Relaxed structures from a DFT study of interstitial B at the perfect screw dislocation in Si (Fd-3m)

They can include metastable forms and reference structures, such as a clean host or a free molecule. Learned potentials proposed many of the starting structures, and made any amorphous part.

The defect in the dipole's cell (BSi576, charge +1), relaxed in r2SCAN:
577
Lattice="20.3435 -18.8596 1.9249 19.8426 18.8596 -1.9245 0 0 15.3992" pbc="T T T"
Si 28.879 9.824 -0.937
Si 13.282 8.968 -0.698
Si 26.645 9.082 -0.713
Si 13.279 6.612 -0.628
Si 15.501 9.773 -0.557
Si 24.411 13.011 -0.569
Si 17.759 5.875 -0.458
Si 24.419 5.926 -0.506
Si 19.97 9.039 -0.491
Si 22.191 9.845 -0.526
Si 15.503 12.133 -0.535
Si 22.189 12.203 -0.485
Si 17.722 12.933 -0.456
Si 24.421 3.571 -0.362
Si 19.976 6.682 -0.44
Si 22.214 2.762 -0.279
Si 17.787 3.521 -0.313
Si 17.705 15.289 -0.335
Si 19.918 16.102 -0.304
Si 19.861 18.453 -0.061
Si 15.734 0.362 -0.025
Si 39.077 0.383 -0.009
Si 13.57 -0.455 0.051
Si 5.605 0.442 0.076
Si 28.762 0.509 0.328
Si 24.634 -3.513 0.399
Si 13.503 -2.815 0.362
Si 5.498 2.786 0.353
Si 34.643 3.493 0.36
Si 26.855 -2.707 0.542
Si 11.319 -3.704 0.647
Si 32.428 2.751 0.614
Si 7.727 3.511 0.604
Si 11.304 -6.023 0.724
Si 7.716 5.887 0.7
Si 29.144 -6.658 0.83
Si 29.969 6.731 0.911
Si 9.929 6.658 1.046
Si 9.927 9.024 0.963
Si 29.997 9.074 0.961
Si 9.05 -6.679 1.053
Si 31.357 -5.875 1.16
Si 31.338 -3.489 1.24
Si 27.718 6.038 1.228
Si 12.16 9.775 1.177
Si 12.207 2.677 1.35
Si 14.408 5.845 1.344
Si 25.537 9.856 1.26
Si 25.542 12.218 1.309
Si 14.362 12.966 1.343
Si 6.767 -2.664 1.379
Si 33.548 -2.687 1.428
Si 27.55 3.732 1.424
Si 16.63 6.643 1.44
Si 23.311 6.71 1.429
Si 16.625 9 1.381
Si 23.311 9.066 1.386
Si 18.845 9.805 1.431
Si 4.549 -3.486 1.497
Si 14.425 3.486 1.495
Si 21.094 5.902 1.496
Si 18.84 12.161 1.463
Si 21.058 12.966 1.461
Si 10.289 -0.552 1.603
Si 18.905 2.732 1.648
Si 25.433 2.786 1.623
Si 21.113 3.546 1.638
Si 21.036 15.319 1.592
Si 33.416 -0.28 1.662
Si 23.314 -0.393 1.934
Si 2.208 0.416 1.897
Si 12.407 0.352 1.885
Si 18.983 0.382 1.912
Si 25.475 0.423 1.872
Si 35.695 0.391 1.852
Si 16.777 -0.435 1.959
Si 6.685 -0.339 2.023
Si 19.195 -16.126 2.175
Si 21.397 -15.305 2.196
Si 21.269 -3.547 2.213
Si 16.829 -2.789 2.189
Si 21.358 -12.951 2.33
Si 19.084 -6.705 2.34
Si 14.617 -3.593 2.293
Si 23.478 -2.733 2.261
Si 35.712 2.723 2.262
Si 4.377 3.575 2.281
Si 16.895 -12.223 2.37
Si 23.575 -12.147 2.406
Si 16.874 -9.863 2.425
Si 23.569 -9.789 2.439
Si 19.098 -9.062 2.381
Si 14.629 -5.949 2.423
Si 21.302 -5.9 2.35
Si 14.66 -13.009 2.475
Si 25.788 -6.628 2.513
Si 10.156 -2.775 2.514
Si 12.406 -9.097 2.63
Si 25.788 -8.983 2.576
Si 12.415 -6.746 2.634
Si 28.033 -3.494 2.582
Si 31.089 3.536 2.597
Si 28.025 -5.862 2.697
Si 8.823 2.869 2.65
Si 31.14 5.895 2.728
Si 28.775 0.557 2.842
Si 8.717 0.563 2.929
Si 28.876 9.851 2.94
Si 7.932 -5.865 3.047
Si 11.061 5.852 3.039
Si 32.502 -6.729 3.082
Si 28.847 2.867 3.138
Si 7.948 -3.497 3.157
Si 30.242 -2.759 3.203
Si 11.068 3.485 3.182
Si 13.283 6.64 3.225
Si 26.633 6.745 3.209
Si 13.275 9.004 3.151
Si 26.644 9.097 3.178
Si 15.498 9.797 3.273
Si 22.188 9.838 3.324
Si 15.489 12.16 3.281
Si 24.408 12.999 3.272
Si 34.686 -3.512 3.367
Si 17.753 5.866 3.39
Si 24.416 5.939 3.362
Si 19.971 6.676 3.409
Si 19.968 9.033 3.356
Si 22.187 12.195 3.363
Si 17.714 12.945 3.386
Si 36.919 -2.771 3.515
Si 3.401 -2.72 3.477
Si 15.562 2.696 3.479
Si 17.776 3.51 3.537
Si 24.381 3.586 3.537
Si 17.695 15.301 3.505
Si 19.91 16.107 3.542
Si 22.193 2.764 3.606
Si 36.864 -0.42 3.74
Si 26.746 -0.349 3.739
Si 3.253 -0.38 3.81
Si 15.605 0.354 3.834
Si 22.276 0.412 3.85
Si 32.474 0.402 3.789
Si 39.081 0.389 3.806
Si 19.841 18.456 3.799
Si 13.38 -0.462 3.933
Si 20.09 -0.408 3.869
Si 5.417 0.435 3.893
Si 22.514 -16.095 4.096
Si 18.078 -15.333 4.132
Si 17.946 -3.574 4.13
Si 20.156 -2.759 4.11
Si 30.378 -0.541 4.131
Si 24.628 -3.492 4.247
Si 13.49 -2.807 4.212
Si 5.49 2.793 4.203
Si 34.519 3.497 4.228
Si 18.021 -12.981 4.277
Si 24.695 -12.931 4.333
Si 20.24 -12.175 4.265
Si 20.225 -9.82 4.308
Si 22.447 -9.017 4.35
Si 15.753 -6.729 4.336
Si 22.436 -6.66 4.3
Si 17.971 -5.928 4.26
Si 15.758 -9.086 4.368
Si 24.658 -5.853 4.394
Si 26.848 -2.673 4.365
Si 32.286 2.7 4.399
Si 13.539 -12.235 4.45
Si 26.916 -12.149 4.504
Si 13.537 -9.882 4.509
Si 26.913 -9.794 4.516
Si 11.26 -3.529 4.461
Si 7.67 3.685 4.49
Si 11.265 -5.904 4.562
Si 7.674 6.004 4.566
Si 29.146 -6.683 4.685
Si 30.007 6.658 4.736
Si 29.141 -9.042 4.76
Si 9.93 9.025 4.815
Si 30.015 9.022 4.791
Si 9.044 -6.652 4.923
Si 9.925 6.667 4.891
Si 31.397 -6.015 4.999
Si 31.409 -3.695 5.063
Si 27.791 5.893 5.07
Si 12.158 9.776 5.056
Si 25.52 9.883 5.12
Si 6.777 -2.699 5.201
Si 12.216 2.648 5.228
Si 27.795 3.521 5.197
Si 14.406 5.835 5.19
Si 16.621 9.007 5.217
Si 23.304 9.072 5.243
Si 25.526 12.234 5.169
Si 14.386 12.902 5.214
Si 4.555 -3.504 5.335
Si 33.591 -2.793 5.328
Si 14.433 3.471 5.349
Si 21.086 5.908 5.349
Si 16.627 6.646 5.284
Si 23.303 6.716 5.288
Si 18.845 9.808 5.276
Si 18.84 12.165 5.304
Si 21.062 12.971 5.306
Si 8.697 0.53 5.449
Si 25.563 2.786 5.425
Si 21.044 15.328 5.433
Si 18.889 2.735 5.506
Si 21.092 3.553 5.504
Si 33.664 -0.432 5.614
Si 6.579 -0.374 5.728
Si 18.962 0.382 5.742
Si 25.673 0.44 5.684
Si 35.833 0.367 5.73
Si 16.774 -0.438 5.764
Si 23.451 -0.377 5.775
Si 2.207 0.414 5.788
Si 12.303 0.322 5.879
Si 19.191 -16.123 6.019
Si 21.399 -15.313 6.042
Si 16.822 -2.788 6.031
Si 14.612 -3.598 6.139
Si 21.284 -3.533 6.068
Si 23.499 -2.719 6.119
Si 35.679 2.704 6.082
Si 4.379 3.574 6.132
Si 21.362 -12.957 6.178
Si 16.89 -12.21 6.226
Si 19.102 -9.051 6.234
Si 19.091 -6.696 6.194
Si 21.311 -5.889 6.203
Si 14.667 -13.011 6.333
Si 23.58 -12.154 6.255
Si 16.88 -9.854 6.279
Si 23.568 -9.798 6.288
Si 14.63 -5.953 6.265
Si 25.794 -9.016 6.419
Si 12.407 -6.734 6.44
Si 25.785 -6.654 6.356
Si 28.006 -3.503 6.402
Si 8.829 2.753 6.358
Si 12.405 -9.091 6.457
Si 28.009 -5.87 6.539
Si 10.166 -2.886 6.508
Si 31.127 3.485 6.494
Si 31.138 5.851 6.595
Si 30.364 -0.574 6.652
Si 10.27 -0.58 6.782
Si 28.892 9.805 6.777
Si 7.915 -5.859 6.915
Si 30.257 -2.884 6.909
Si 11.042 5.845 6.883
Si 32.503 -6.73 6.982
Si 7.917 -3.494 7.042
Si 11.033 3.477 7.005
Si 26.65 6.724 7
Si 13.282 8.966 6.999
Si 26.653 9.074 6.992
Si 28.916 2.77 7.134
Si 13.278 6.611 7.071
Si 15.504 9.764 7.131
Si 15.51 12.117 7.144
Si 24.407 13.014 7.135
Si 34.725 -3.61 7.234
Si 17.755 5.882 7.241
Si 24.435 5.926 7.197
Si 19.965 9.043 7.209
Si 22.186 9.849 7.178
Si 22.184 12.207 7.216
Si 17.724 12.929 7.239
Si 3.419 -2.721 7.318
Si 15.574 2.706 7.341
Si 19.973 6.686 7.262
Si 36.93 -2.791 7.377
Si 22.24 2.766 7.432
Si 17.779 3.526 7.395
Si 24.456 3.573 7.35
Si 17.712 15.284 7.356
Si 19.922 16.1 7.39
Si 32.411 0.329 7.509
Si 36.9 -0.442 7.631
Si 19.87 18.451 7.628
Si 3.38 -0.378 7.665
Si 20.077 -0.405 7.696
Si 26.661 -0.372 7.72
Si 15.732 0.363 7.677
Si 22.283 0.413 7.653
Si 39.085 0.383 7.678
Si 13.57 -0.456 7.752
Si 5.604 0.44 7.773
Si 22.517 -16.093 7.947
Si 18.05 -15.338 7.967
Si 17.94 -3.567 7.977
Si 20.151 -2.755 7.955
Si 28.781 0.537 7.988
Si 18.021 -12.985 8.122
Si 20.238 -12.179 8.11
Si 22.436 -6.665 8.149
Si 17.965 -5.923 8.109
Si 24.641 -3.507 8.097
Si 13.503 -2.815 8.064
Si 5.499 2.784 8.052
Si 34.538 3.465 8.075
Si 24.696 -12.93 8.191
Si 20.225 -9.824 8.156
Si 15.753 -9.084 8.22
Si 22.446 -9.021 8.197
Si 15.746 -6.727 8.188
Si 24.659 -5.865 8.24
Si 26.862 -2.699 8.235
Si 13.527 -12.231 8.3
Si 11.318 -3.705 8.348
Si 32.324 2.631 8.272
Si 7.727 3.508 8.304
Si 26.91 -12.13 8.401
Si 13.526 -9.868 8.359
Si 26.909 -9.78 8.393
Si 11.306 -6.025 8.427
Si 7.714 5.883 8.4
Si 29.142 -6.676 8.529
Si 29.144 -9.038 8.611
Si 30.026 6.643 8.605
Si 9.927 6.651 8.747
Si 9.924 9.015 8.665
Si 30.029 9.01 8.654
Si 9.056 -6.692 8.761
Si 31.359 -5.913 8.862
Si 31.359 -3.543 8.942
Si 27.766 6.001 8.913
Si 12.159 9.758 8.882
Si 27.784 3.685 9.032
Si 14.405 5.846 9.045
Si 25.541 9.85 8.96
Si 25.542 12.215 9.01
Si 6.764 -2.663 9.081
Si 12.202 2.676 9.051
Si 16.626 6.648 9.141
Si 23.317 6.708 9.127
Si 16.621 9.004 9.083
Si 23.313 9.066 9.085
Si 18.841 9.807 9.132
Si 14.39 12.88 9.057
Si 4.545 -3.484 9.199
Si 33.608 -2.86 9.159
Si 14.419 3.487 9.197
Si 21.098 5.904 9.195
Si 18.837 12.162 9.165
Si 21.054 12.968 9.163
Si 10.287 -0.552 9.303
Si 25.587 2.793 9.279
Si 21.127 3.548 9.339
Si 21.032 15.322 9.294
Si 33.543 -0.533 9.385
Si 18.913 2.737 9.35
Si 23.336 -0.382 9.632
Si 35.744 0.34 9.557
Si 2.213 0.415 9.591
Si 12.405 0.352 9.585
Si 18.985 0.385 9.614
Si 25.503 0.433 9.562
Si 16.779 -0.433 9.66
Si 6.68 -0.338 9.724
Si 19.198 -16.125 9.844
Si 21.399 -15.304 9.88
Si 21.276 -3.542 9.912
Si 16.83 -2.787 9.89
Si 35.749 2.687 9.89
Si 21.357 -12.951 10.027
Si 19.088 -6.703 10.04
Si 21.306 -5.896 10.05
Si 14.618 -3.593 9.994
Si 23.487 -2.725 9.958
Si 4.375 3.575 9.976
Si 16.887 -12.224 10.072
Si 23.573 -12.147 10.104
Si 16.877 -9.866 10.126
Si 23.568 -9.791 10.138
Si 19.099 -9.059 10.082
Si 14.631 -5.948 10.125
Si 14.664 -13.033 10.169
Si 25.787 -6.631 10.211
Si 10.154 -2.776 10.215
Si 12.415 -9.097 10.335
Si 25.786 -8.986 10.274
Si 12.417 -6.747 10.338
Si 28.034 -3.504 10.272
Si 28.024 -5.87 10.393
Si 8.818 2.868 10.352
Si 31.22 3.422 10.431
Si 28.801 0.561 10.498
Si 31.173 5.805 10.461
Si 8.714 0.562 10.629
Si 28.888 9.829 10.619
Si 7.932 -5.867 10.745
Si 11.059 5.85 10.741
Si 32.507 -6.752 10.79
Si 7.946 -3.498 10.857
Si 30.249 -2.791 10.883
Si 28.945 2.85 10.884
Si 11.063 3.483 10.884
Si 13.282 6.637 10.929
Si 26.654 6.717 10.889
Si 13.275 8.999 10.859
Si 26.658 9.075 10.866
Si 15.501 9.781 10.993
Si 22.187 9.838 11.022
Si 15.497 12.137 11.014
Si 24.407 13 10.97
Si 34.74 -3.637 11.081
Si 17.751 5.87 11.09
Si 24.432 5.931 11.052
Si 19.97 6.678 11.105
Si 19.966 9.034 11.056
Si 22.185 12.196 11.063
Si 17.717 12.937 11.096
Si 36.939 -2.8 11.221
Si 3.397 -2.717 11.179
Si 15.56 2.697 11.177
Si 17.774 3.513 11.233
Si 24.462 3.577 11.195
Si 17.701 15.292 11.219
Si 22.247 2.765 11.287
Si 19.911 16.106 11.252
Si 36.911 -0.445 11.44
Si 26.775 -0.344 11.429
Si 32.582 0.203 11.405
Si 3.249 -0.377 11.511
Si 15.603 0.354 11.534
Si 22.29 0.415 11.545
Si 39.111 0.377 11.507
Si 19.846 18.455 11.513
Si 13.379 -0.462 11.633
Si 20.099 -0.404 11.566
Si 5.413 0.437 11.594
Si 22.512 -16.095 11.785
Si 18.098 -15.346 11.8
Si 17.95 -3.573 11.829
Si 20.16 -2.757 11.808
Si 30.401 -0.566 11.75
Si 24.633 -3.49 11.942
Si 13.489 -2.807 11.912
Si 5.482 2.796 11.903
Si 34.674 3.462 11.869
Si 18.019 -12.992 11.971
Si 24.693 -12.932 12.031
Si 20.237 -12.179 11.964
Si 20.225 -9.823 12.007
Si 22.446 -9.018 12.049
Si 15.755 -6.733 12.036
Si 22.437 -6.659 11.999
Si 17.972 -5.928 11.959
Si 13.543 -12.252 12.144
Si 15.759 -9.09 12.069
Si 24.659 -5.851 12.092
Si 26.853 -2.67 12.054
Si 32.582 2.458 12.087
Si 26.914 -12.151 12.203
Si 13.541 -9.897 12.211
Si 26.911 -9.797 12.215
Si 11.258 -3.53 12.161
Si 7.664 3.686 12.191
Si 11.265 -5.906 12.261
Si 7.673 6.005 12.266
Si 29.142 -6.689 12.383
Si 29.999 6.659 12.412
Si 29.139 -9.047 12.46
Si 9.928 9.027 12.517
Si 30.013 9.022 12.486
Si 9.049 -6.668 12.612
Si 9.924 6.668 12.593
Si 31.394 -6.027 12.701
Si 31.403 -3.71 12.76
Si 27.788 5.891 12.776
Si 12.156 9.779 12.761
Si 25.524 9.876 12.804
Si 6.774 -2.696 12.899
Si 12.215 2.648 12.928
Si 27.817 3.519 12.914
Si 14.407 5.833 12.892
Si 16.624 9.002 12.933
Si 23.307 9.067 12.935
Si 25.528 12.229 12.861
Si 14.38 12.907 12.94
Si 4.553 -3.503 13.035
Si 33.624 -2.907 13.009
Si 14.432 3.47 13.048
Si 21.088 5.906 13.042
Si 16.628 6.642 12.991
Si 23.305 6.71 12.975
Si 18.846 9.805 12.98
Si 18.843 12.162 13.012
Si 21.063 12.971 13.01
Si 8.695 0.531 13.15
Si 25.576 2.783 13.134
Si 21.044 15.327 13.14
Si 33.744 -0.585 13.246
Si 18.898 2.734 13.191
Si 21.106 3.551 13.177
Si 6.576 -0.372 13.428
Si 35.862 0.339 13.419
Si 18.964 0.382 13.437
Si 25.69 0.435 13.379
Si 16.775 -0.438 13.461
Si 23.46 -0.375 13.473
Si 2.208 0.415 13.496
Si 12.302 0.322 13.579
Si 19.201 -16.133 13.701
Si 21.404 -15.315 13.735
Si 16.822 -2.789 13.729
Si 14.612 -3.599 13.838
Si 21.286 -3.533 13.766
Si 23.503 -2.719 13.816
Si 35.749 2.686 13.765
Si 4.373 3.576 13.835
Si 21.363 -12.959 13.876
Si 16.889 -12.222 13.926
Si 19.101 -9.055 13.934
Si 19.091 -6.698 13.893
Si 21.311 -5.89 13.902
Si 14.673 -13.046 14.015
Si 23.581 -12.154 13.954
Si 16.88 -9.864 13.978
Si 23.569 -9.797 13.987
Si 14.629 -5.954 13.964
B 31.968 2.271 14.02
Si 25.796 -9.014 14.118
Si 12.407 -6.738 14.139
Si 25.785 -6.651 14.054
Si 27.997 -3.494 14.095
Si 8.827 2.755 14.058
Si 12.404 -9.097 14.152
Si 28.01 -5.864 14.236
Si 10.165 -2.885 14.206
Si 30.28 -0.547 14.25
Si 31.084 5.931 14.329
Si 10.268 -0.579 14.482
Si 7.915 -5.86 14.601
Si 30.248 -2.859 14.59
Si 30.707 3.638 14.567
Si 11.043 5.847 14.583
Si 32.498 -6.724 14.69
Si 7.917 -3.496 14.734
Si 11.033 3.478 14.705
Si 26.631 6.734 14.693
Si 32.362 0.377 14.902
Si 34.712 -3.597 14.973
Si 3.419 -2.72 15.02
Si 15.578 2.704 15.035
Si 28.637 2.768 15.034
Si 36.923 -2.789 15.087
Si 36.887 -0.438 15.349
Si 22.279 0.409 15.347
Si 3.381 -0.377 15.371
Si 20.073 -0.409 15.391
Si 26.641 -0.385 15.434
Si 22.508 -16.092 15.653
Si 18.099 -15.347 15.672
Si 17.937 -3.572 15.675
Si 20.149 -2.76 15.653
Si 18.027 -12.993 15.819
Si 20.242 -12.181 15.81
Si 22.434 -6.667 15.849
Si 17.961 -5.929 15.808
Si 24.697 -12.928 15.891
Si 20.226 -9.826 15.855
Si 15.745 -9.097 15.917
Si 22.446 -9.022 15.897
Si 15.74 -6.735 15.886
Si 24.656 -5.869 15.941
Si 13.517 -12.268 15.989
Si 26.911 -12.125 16.101
Si 13.514 -9.89 16.053
Si 26.912 -9.773 16.093
Si 29.147 -9.025 16.311
